Relaxed crystal structures

ScZr3N5 (Cm), relaxed in r2SCAN:
{"group": "Cm", "cell": {"a": 10.76, "b": 3.23, "c": 8.115, "beta": 123.02}, "sites": [["Zr", "2a", 0.2, 0, 0.8], ["Zr", "2a", 0.3807, 0, 0.5948], ["Sc", "2a", 0.558, 0, 0.364], ["Zr", "2a", 0.743, 0, 0.1682], ["N", "2a", 0.1691, 0, 0.2964], ["N", "2a", 0.778, 0, 0.6719], ["N", "2a", 0.3433, 0, 0.1083], ["N", "2a", 0.5975, 0, 0.8545], ["N", "2a", -0.0316, 0, 0.4844]]}

Ca2Zr5N8 (C2/m), relaxed in r2SCAN:
{"group": "C2/m", "cell": {"a": 14.302, "b": 3.301, "c": 11.193, "beta": 128.71}, "sites": [["Ca", "4i", 0.5013, 0, 0.2281], ["Zr", "2c", 0, 0, 0.5], ["Zr", "4i", 0.2542, 0, 0.3787], ["Zr", "4i", 0.2593, 0, 0.8824], ["N", "4i", 0.1514, 0, 0.9647], ["N", "4i", 0.3328, 0, 0.768], ["N", "4i", 0.127, 0, 0.4405], ["N", "4i", 0.6161, 0, 0.6721]]}

Sr2Zr5N8 (C2/m), relaxed in r2SCAN:
{"group": "C2/m", "cell": {"a": 14.683, "b": 3.326, "c": 11.233, "beta": 127.28}, "sites": [["Sr", "4i", 0.5037, 0, 0.2164], ["Zr", "2c", 0, 0, 0.5], ["Zr", "4i", 0.2651, 0, 0.3869], ["Zr", "4i", 0.2518, 0, 0.8765], ["N", "4i", 0.1603, 0, 0.9791], ["N", "4i", 0.319, 0, 0.7575], ["N", "4i", 0.1276, 0, 0.4429], ["N", "4i", 0.6116, 0, 0.6672]]}

Sr2Zr5N8 (Cm), relaxed in r2SCAN:
{"group": "Cm", "cell": {"a": 14.957, "b": 3.315, "c": 11.297, "beta": 128.3}, "sites": [["Sr", "2a", 0.5037, 0, 0.2164], ["Sr", "2a", 0.4944, 0, 0.7883], ["Zr", "2a", 0.0105, 0, 0.5034], ["Zr", "2a", 0.2705, 0, 0.3923], ["Zr", "2a", 0.7409, 0, 0.6202], ["Zr", "2a", 0.2472, 0, 0.8786], ["Zr", "2a", 0.7482, 0, 0.1281], ["N", "2a", 0.1593, 0, 0.9831], ["N", "2a", 0.8372, 0, 0.0269], ["N", "2a", 0.3184, 0, 0.7667], ["N", "2a", 0.6811, 0, 0.2468], ["N", "2a", 0.1199, 0, 0.4472], ["N", "2a", 0.8596, 0, 0.5671], ["N", "2a", 0.6103, 0, 0.6737], ["N", "2a", 0.3872, 0, 0.339]]}

Ba2Zr5N8 (Cm), relaxed in r2SCAN:
{"group": "Cm", "cell": {"a": 15.821, "b": 3.317, "c": 11.446, "beta": 128.89}, "sites": [["Ba", "2a", 0.505, 0, 0.211], ["Ba", "2a", 0.4886, 0, 0.814], ["Zr", "2a", 0.0131, 0, 0.5147], ["Zr", "2a", 0.2787, 0, 0.408], ["Zr", "2a", 0.7319, 0, 0.6256], ["Zr", "2a", 0.2366, 0, 0.8836], ["Zr", "2a", 0.7555, 0, 0.1445], ["N", "2a", 0.1678, 0, 1.0049], ["N", "2a", 0.8267, 0, 0.029], ["N", "2a", 0.3055, 0, 0.7736], ["N", "2a", 0.6906, 0, 0.2622], ["N", "2a", 0.1115, 0, 0.458], ["N", "2a", 0.8445, 0, 0.5792], ["N", "2a", 0.606, 0, 0.684], ["N", "2a", 0.3886, 0, 0.3577]]}

Na2Zr7N10 (C2/m), relaxed in r2SCAN:
{"group": "C2/m", "cell": {"a": 16.897, "b": 3.24, "c": 9.761, "beta": 96.56}, "sites": [["Na", "4i", 0.0296, 0, 0.2013], ["Zr", "4i", 0.2072, 0, 0.1147], ["Zr", "4i", 0.8603, 0, 0.2982], ["Zr", "4i", 0.6757, 0, 0.3961], ["Zr", "2d", 0, 0.5, 0.5], ["N", "4i", 0.638, 0, 0.1877], ["N", "4i", 0.4378, 0, 0.2929], ["N", "4i", 0.2028, 0, 0.8987], ["N", "4i", 0.0905, 0, 0.4605], ["N", "4i", 0.2631, 0, 0.365]]}

Na2Zr7N10 (C2/m), relaxed in r2SCAN:
{"group": "C2/m", "cell": {"a": 14.019, "b": 3.309, "c": 11.156, "beta": 98.66}, "sites": [["Na", "4i", 0.5917, 0, 0.8226], ["Zr", "4i", 0.0988, 0, 0.2981], ["Zr", "4i", 0.3077, 0, 0.9125], ["Zr", "4i", 0.196, 0, 0.6102], ["Zr", "2d", 0, 0.5, 0.5], ["N", "4i", 0.167, 0, 0.9752], ["N", "4i", 0.4253, 0, 0.8085], ["N", "4i", 0.0434, 0, 0.628], ["N", "4i", 0.7465, 0, 0.7303], ["N", "4i", 0.3464, 0, 0.5384]]}

Li2Zr7N10 (C2/m), relaxed in r2SCAN:
{"group": "C2/m", "cell": {"a": 13.711, "b": 3.296, "c": 10.818, "beta": 102.36}, "sites": [["Li", "4i", 0.606, 0, 0.8111], ["Zr", "4i", 0.0827, 0, 0.2817], ["Zr", "4i", 0.3193, 0, 0.9258], ["Zr", "4i", 0.2047, 0, 0.6144], ["Zr", "2d", 0, 0.5, 0.5], ["N", "4i", 0.1648, 0, 0.9539], ["N", "4i", 0.4448, 0, 0.8298], ["N", "4i", 0.0503, 0, 0.6343], ["N", "4i", 0.7583, 0, 0.7409], ["N", "4i", 0.3484, 0, 0.5417]]}

Li2Zr7N10 (C2/m), relaxed in r2SCAN:
{"group": "C2/m", "cell": {"a": 16.573, "b": 3.218, "c": 9.751, "beta": 95.08}, "sites": [["Li", "4i", 0.041, 0, 0.2373], ["Zr", "4i", 0.2046, 0, 0.1153], ["Zr", "4i", 0.8645, 0, 0.2908], ["Zr", "4i", 0.6775, 0, 0.3988], ["Zr", "2d", 0, 0.5, 0.5], ["N", "4i", 0.6348, 0, 0.1941], ["N", "4i", 0.4448, 0, 0.2892], ["N", "4i", 0.2024, 0, 0.9], ["N", "4i", 0.0909, 0, 0.4628], ["N", "4i", 0.2653, 0, 0.3634]]}

Na2Zr7N10 (P21/m), relaxed in r2SCAN:
{"group": "P2_1/m", "cell": {"a": 11.225, "b": 3.266, "c": 13.763, "beta": 96.48}, "sites": [["Na", "2e", 0.8722, 0.25, 0.0014], ["Na", "2e", 0.3732, 0.25, 0.0015], ["Zr", "2e", 0.07, 0.25, 0.195], ["Zr", "2e", 0.6863, 0.25, 0.7925], ["Zr", "2e", 0.5662, 0.25, 0.1979], ["Zr", "2e", 0.178, 0.25, 0.7978], ["Zr", "2e", 0.496, 0.25, 0.599], ["Zr", "2e", 0.7631, 0.25, 0.4145], ["Zr", "2e", 0.9605, 0.25, 0.6037], ["N", "2e", 0.0316, 0.25, 0.877], ["N", "2e", 0.2305, 0.25, 0.1285], ["N", "2e", 0.5206, 0.25, 0.8717], ["N", "2e", 0.7299, 0.25, 0.1335], ["N", "2e", 0.8468, 0.25, 0.7106], ["N", "2e", 0.4273, 0.25, 0.3024], ["N", "2e", 0.3222, 0.25, 0.6822], ["N", "2e", 0.9283, 0.25, 0.3136], ["N", "2e", 0.6024, 0.25, 0.48], ["N", "2e", 0.1231, 0.25, 0.5017]]}
